Relaxed crystal structures

Sm2CuAs3O (Pnma), relaxed in r2SCAN:
{"group": "Pnma", "cell": {"a": 34.643, "b": 3.966, "c": 3.986}, "sites": [["Sm", "4c", 0.0333, 0.25, 0.2494], ["Sm", "4c", 0.3245, 0.25, 0.186], ["Cu", "4c", 0.25, 0.25, 0.685], ["As", "4c", 0.1054, 0.25, 0.751], ["As", "4c", 0.2062, 0.25, 0.1854], ["As", "4c", 0.3932, 0.25, 0.6626], ["O", "4c", 0.5, 0.25, 0.7511]]}

LiSmCu2P2 (P-3m1), relaxed in r2SCAN:
{"group": "P-3m1", "cell": {"a": 3.991, "c": 6.677}, "sites": [["Li", "1a", 0, 0, 0], ["Sm", "1b", 0, 0, 0.5], ["Cu", "2d", "1/3", "2/3", 0.1643], ["P", "2d", "1/3", "2/3", 0.769]]}

SmCu2Ge2 (I4/mmm), relaxed in r2SCAN:
{"group": "I4/mmm", "cell": {"a": 4.091, "c": 10.205}, "sites": [["Sm", "2a", 0, 0, 0], ["Cu", "4d", 0, 0.5, 0.25], ["Ge", "4e", 0, 0, 0.3782]]}

SmCuSb2 (P4/nmm), relaxed in r2SCAN:
{"group": "P4/nmm", "origin": 2, "cell": {"a": 4.29, "c": 10.218}, "sites": [["Sm", "2c", 0.25, 0.25, 0.2519], ["Cu", "2a", 0.75, 0.25, 0], ["Sb", "2b", 0.75, 0.25, 0.5], ["Sb", "2c", 0.25, 0.25, 0.8472]]}

SmCu2Sn2 (P4/nmm), relaxed in r2SCAN:
{"group": "P4/nmm", "origin": 2, "cell": {"a": 4.412, "c": 10.563}, "sites": [["Sm", "2c", 0.25, 0.25, 0.2371], ["Cu", "2a", 0.75, 0.25, 0], ["Cu", "2c", 0.25, 0.25, 0.6364], ["Sn", "2b", 0.75, 0.25, 0.5], ["Sn", "2c", 0.25, 0.25, 0.8728]]}

Sm3Cu4Ge4 (Immm), relaxed in r2SCAN:
{"group": "Immm", "cell": {"a": 4.255, "b": 6.663, "c": 14.108}, "sites": [["Sm", "2a", 0, 0, 0], ["Sm", "4j", 0.5, 0, 0.3673], ["Cu", "8l", 0, 0.3139, 0.3334], ["Ge", "4h", 0, 0.1886, 0.5], ["Ge", "4i", 0, 0, 0.2162]]}

SmCuP2 (I4/mmm), relaxed in r2SCAN:
{"group": "I4/mmm", "cell": {"a": 3.766, "c": 19.848}, "sites": [["Sm", "4e", 0, 0, 0.116], ["Cu", "4d", 0, 0.5, 0.25], ["P", "4c", 0, 0.5, 0], ["P", "4e", 0, 0, 0.3232]]}

SmCuCd (P-62m), relaxed in r2SCAN:
{"group": "P-62m", "cell": {"a": 7.475, "c": 3.995}, "sites": [["Sm", "3f", 0.4137, 0, 0], ["Cu", "1a", 0, 0, 0], ["Cu", "2d", "1/3", "2/3", 0.5], ["Cd", "3g", 0.7543, 0, 0.5]]}

SmCuIn (P-62m), relaxed in r2SCAN:
{"group": "P-62m", "cell": {"a": 7.475, "c": 4.044}, "sites": [["Sm", "3f", 0.4136, 0, 0], ["Cu", "1a", 0, 0, 0], ["Cu", "2d", "1/3", "2/3", 0.5], ["In", "3g", 0.7512, 0, 0.5]]}

SmCuSn (P63mc), relaxed in r2SCAN:
{"group": "P6_3mc", "cell": {"a": 4.553, "c": 7.491}, "sites": [["Sm", "2a", 0, 0, 0], ["Cu", "2b", "1/3", "2/3", 0.1835], ["Sn", "2b", "1/3", "2/3", 0.7686]]}

SmCuGe (P63/mmc), relaxed in r2SCAN:
{"group": "P6_3/mmc", "cell": {"a": 4.228, "c": 7.761}, "sites": [["Sm", "2a", 0, 0, 0], ["Cu", "2c", "1/3", "2/3", 0.25], ["Ge", "2d", "1/3", "2/3", 0.75]]}
